Relaxed structures: Pna21 MgGeN2(010) on I41/amd TiO2(112)

1 cell of MgGeN2(010) on 1 of TiO2(112), with [001] along [1-10]; the film is strained by +3.7% and −0.6% in the plane and −0.8% along its normal. The learned potential PET-MAD placed the film on the substrate, for up to three pairs of terminations. DFT then relaxed up to 6 Å on each side of the interface, with the rest of the substrate held and the rest of the film rigid, and the same atoms of each slab alone.

The interface (12 Ge, 12 Mg, 24 N, 32 O and 16 Ti atoms), relaxed in r2SCAN+rVV10:
96
Lattice="5.3533 0 0 0 5.4594 0 0 0 50.4" pbc="T T F"
O 5.276 2.22 6.551
O 4.09 4.95 6.553
Ti 4.228 1.005 7.538
Ti 5.136 3.733 7.538
O 0.067 0.151 8.532
O 3.947 2.88 8.533
O 2.679 0.786 8.793
O 1.334 3.515 8.795
Ti 2.595 2.453 9.82
Ti 1.419 5.182 9.817
O 1.326 1.464 10.786
O 2.688 4.193 10.787
O 3.99 2.121 11.171
O 0.023 4.851 11.169
Ti 0 1.102 12.132
Ti 4.015 3.832 12.132
O 4.015 0.102 13.105
O 0 2.831 13.105
O 1.338 0.79 13.492
O 2.677 3.52 13.492
Ti 1.338 2.519 14.465
Ti 2.677 5.249 14.465
O 2.677 1.519 15.438
O 1.338 4.249 15.438
O 0 2.208 15.825
O 4.015 4.937 15.825
Ti 4.015 1.207 16.798
Ti 0 3.937 16.798
O 0 0.207 17.771
O 4.015 2.937 17.771
O 2.677 0.895 18.158
O 1.338 3.625 18.158
Ti 2.677 2.625 19.131
Ti 1.338 5.354 19.131
O 1.284 1.636 20.039
O 2.696 4.37 20.088
O 3.998 2.311 20.515
O 0.019 5.009 20.527
Ti 4.005 4.026 21.448
Ti 0.035 1.286 21.493
O 4.175 0.229 22.569
O 1.482 1.192 22.632
O 5.165 2.961 22.597
O 2.582 3.832 22.738
Ti 1.377 2.819 23.642
Ti 2.844 0.104 23.918
O 1.119 4.823 24.382
O 2.833 1.822 24.523
N 3.694 4.808 25.577
N 0.769 2.873 25.92
Ge 0.141 4.617 25.854
Mg 2.947 2.954 26.015
N 0.795 0.143 27.29
Mg 2.923 0.133 27.374
Ge 0.241 1.913 27.411
N 3.729 2.013 27.614
N 1.036 2.662 28.934
Ge 2.914 2.753 29.1
Mg 0.26 4.598 29.051
N 3.465 4.541 29.166
N 3.476 1.798 30.602
Ge 2.908 0.018 30.694
Mg 0.259 1.884 30.704
N 1.022 5.41 30.81
N 3.7 4.751 32.216
Mg 2.934 2.818 32.321
Ge 0.233 4.684 32.332
N 0.802 2.909 32.451
N 0.801 0.179 33.844
Mg 2.934 0.089 33.974
Ge 0.233 1.955 33.964
N 3.699 2.022 34.077
N 1.022 2.681 35.486
Ge 2.908 2.748 35.6
Mg 0.259 4.614 35.59
N 3.476 4.523 35.718
N 3.476 1.793 37.114
Ge 2.908 0.018 37.232
Mg 0.259 1.884 37.242
N 1.022 5.41 37.348
N 3.7 4.751 38.754
Mg 2.934 2.818 38.859
Ge 0.233 4.684 38.87
N 0.802 2.909 38.989
N 0.79 0.175 40.384
Mg 2.935 0.103 40.475
Ge 0.23 1.957 40.497
N 3.699 2.04 40.614
N 1.022 2.687 42.026
Ge 2.899 2.768 42.144
Mg 0.239 4.603 42.169
N 3.491 4.531 42.268
Ge 2.678 0.197 43.476
N 3.509 1.796 43.606
Mg 0.18 1.783 43.719
N 1.005 5.429 43.869

The strained slab of Pna21 MgGeN2(010) alone (12 Ge, 12 Mg and 24 N atoms), relaxed in r2SCAN+rVV10:
48
Lattice="5.3533 0 0 0 5.4594 0 0 0 32" pbc="T T F"
N 3.679 4.728 6.902
Mg 2.861 2.91 7.051
N 0.839 2.912 7.182
Ge 0.004 4.515 7.292
N 0.815 0.178 8.511
Mg 2.914 0.095 8.599
Ge 0.221 1.939 8.636
N 3.692 2.011 8.751
N 1.015 2.666 10.171
Ge 2.902 2.747 10.275
Mg 0.254 4.603 10.298
N 3.464 4.532 10.394
N 3.473 1.797 11.791
Ge 2.908 0.017 11.913
Mg 0.259 1.883 11.924
N 1.022 5.409 12.029
N 3.699 4.75 13.435
Mg 2.933 2.817 13.54
Ge 0.233 4.683 13.551
N 0.801 2.908 13.67
N 0.801 0.178 15.064
Mg 2.934 0.088 15.193
Ge 0.233 1.954 15.183
N 3.699 2.021 15.296
N 1.021 2.68 16.705
Ge 2.908 2.747 16.819
Mg 0.259 4.613 16.809
N 3.475 4.522 16.937
N 3.475 1.792 18.333
Ge 2.908 0.017 18.451
Mg 0.259 1.883 18.462
N 1.022 5.409 18.567
N 3.699 4.75 19.973
Mg 2.933 2.817 20.078
Ge 0.233 4.683 20.089
N 0.801 2.908 20.208
N 0.79 0.174 21.603
Mg 2.935 0.102 21.695
Ge 0.23 1.956 21.717
N 3.698 2.039 21.834
N 1.021 2.686 23.245
Ge 2.898 2.767 23.363
Mg 0.238 4.602 23.388
N 3.49 4.53 23.488
Ge 2.678 0.196 24.695
N 3.508 1.795 24.825
Mg 0.179 1.782 24.938
N 1.004 5.428 25.088

The interface (12 Ge, 12 Mg, 24 N, 32 O and 16 Ti atoms), relaxed in r2SCAN+rVV10:
96
Lattice="5.3533 0 0 0 5.4594 0 0 0 50.4" pbc="T T F"
O 5.276 2.22 6.554
O 4.09 4.95 6.556
Ti 4.228 1.005 7.541
Ti 5.136 3.733 7.541
O 0.067 0.151 8.535
O 3.947 2.88 8.536
O 2.679 0.786 8.796
O 1.334 3.515 8.798
Ti 2.595 2.453 9.823
Ti 1.419 5.182 9.82
O 1.326 1.464 10.789
O 2.688 4.193 10.79
O 3.99 2.121 11.173
O 0.023 4.851 11.172
Ti 0 1.102 12.135
Ti 4.015 3.832 12.135
O 4.015 0.102 13.108
O 0 2.831 13.108
O 1.338 0.79 13.495
O 2.677 3.52 13.495
Ti 1.338 2.519 14.468
Ti 2.677 5.249 14.468
O 2.677 1.519 15.441
O 1.338 4.249 15.441
O 0 2.208 15.828
O 4.015 4.937 15.828
Ti 4.015 1.207 16.8
Ti 0 3.937 16.8
O 0 0.207 17.773
O 4.015 2.937 17.773
O 2.677 0.895 18.161
O 1.338 3.625 18.161
Ti 2.677 2.625 19.133
Ti 1.338 5.354 19.133
O 2.725 4.368 20.042
O 1.338 1.627 20.116
O 4.002 2.291 20.517
O 0.019 5.038 20.503
Ti 4.026 4.042 21.44
Ti 0.019 1.316 21.492
O 4.161 0.247 22.543
O 5.255 3.007 22.495
O 2.549 3.919 22.644
O 1.365 1.088 22.841
Ti 2.678 0.086 23.74
Ti 1.367 2.911 23.749
O 3.067 2.153 24.293
O 1.121 4.518 24.526
N 3.379 5.456 25.64
Mg 0.071 0.018 25.791
N 0.94 1.936 25.876
Ge 2.798 1.696 26.002
N 3.616 2.601 27.341
Ge 0.143 2.681 27.391
Mg 2.795 4.484 27.358
N 0.676 4.455 27.538
N 0.698 1.714 28.906
Ge 0.117 5.395 29.043
Mg 2.824 1.788 29.085
N 3.583 5.319 29.146
N 0.914 4.668 30.562
Mg 0.15 2.732 30.665
Ge 2.799 4.599 30.675
N 3.366 2.824 30.792
N 3.367 0.094 32.188
Mg 0.15 0.003 32.317
Ge 2.799 1.869 32.307
N 0.913 1.937 32.423
N 3.59 2.596 33.829
Ge 0.124 2.663 33.944
Mg 2.824 4.528 33.934
N 0.692 4.438 34.064
N 0.692 1.708 35.457
Mg 2.825 1.799 35.586
Ge 0.124 5.392 35.576
N 3.59 5.325 35.689
N 0.912 4.665 37.098
Mg 0.15 2.732 37.203
Ge 2.799 4.599 37.213
N 3.366 2.824 37.33
N 3.367 0.094 38.727
Ge 2.799 1.869 38.845
Mg 0.15 0.003 38.855
N 0.913 1.937 38.961
N 3.59 2.591 40.368
Mg 2.83 4.526 40.432
Ge 0.119 2.662 40.479
N 0.689 4.443 40.591
N 0.68 1.717 42.004
Ge 0.148 5.402 42.112
Mg 2.813 1.765 42.172
N 3.618 5.351 42.221
Ge 2.723 4.318 43.438
N 0.956 4.616 43.58
Mg 0.046 2.786 43.697
N 3.401 2.777 43.867

The strained slab of Pna21 MgGeN2(010) alone (12 Ge, 12 Mg and 24 N atoms), relaxed in r2SCAN+rVV10:
48
Lattice="5.3533 0 0 0 5.4594 0 0 0 32" pbc="T T F"
N 3.409 0.042 6.886
Mg 0.06 0.045 7.048
N 0.958 1.879 7.182
Ge 2.73 1.587 7.312
N 3.617 2.625 8.539
Ge 0.148 2.668 8.643
Mg 2.818 4.498 8.581
N 0.689 4.445 8.751
N 0.69 1.715 10.173
Mg 2.83 1.796 10.319
Ge 0.121 5.394 10.275
N 3.589 5.319 10.39
N 0.917 4.663 11.794
Mg 0.151 2.732 11.906
Ge 2.801 4.599 11.916
N 3.368 2.823 12.034
N 3.368 0.094 13.43
Ge 2.801 1.869 13.548
Mg 0.152 0.003 13.558
N 0.914 1.936 13.664
N 3.592 2.595 15.07
Ge 0.126 2.663 15.186
Mg 2.826 4.528 15.175
N 0.694 4.437 15.305
N 0.693 1.708 16.698
Mg 2.826 1.798 16.828
Ge 0.125 5.392 16.817
N 3.592 5.325 16.93
N 0.914 4.665 18.34
Mg 0.151 2.732 18.444
Ge 2.801 4.599 18.454
N 3.368 2.823 18.572
N 3.368 0.094 19.968
Mg 0.152 0.003 20.096
Ge 2.801 1.869 20.086
N 0.914 1.936 20.202
N 3.592 2.591 21.609
Ge 0.121 2.662 21.72
Mg 2.832 4.526 21.673
N 0.691 4.442 21.833
N 0.682 1.717 23.245
Mg 2.815 1.764 23.413
Ge 0.15 5.402 23.354
N 3.619 5.351 23.462
Ge 2.724 4.318 24.68
N 0.957 4.616 24.821
Mg 0.048 2.785 24.938
N 3.403 2.777 25.108
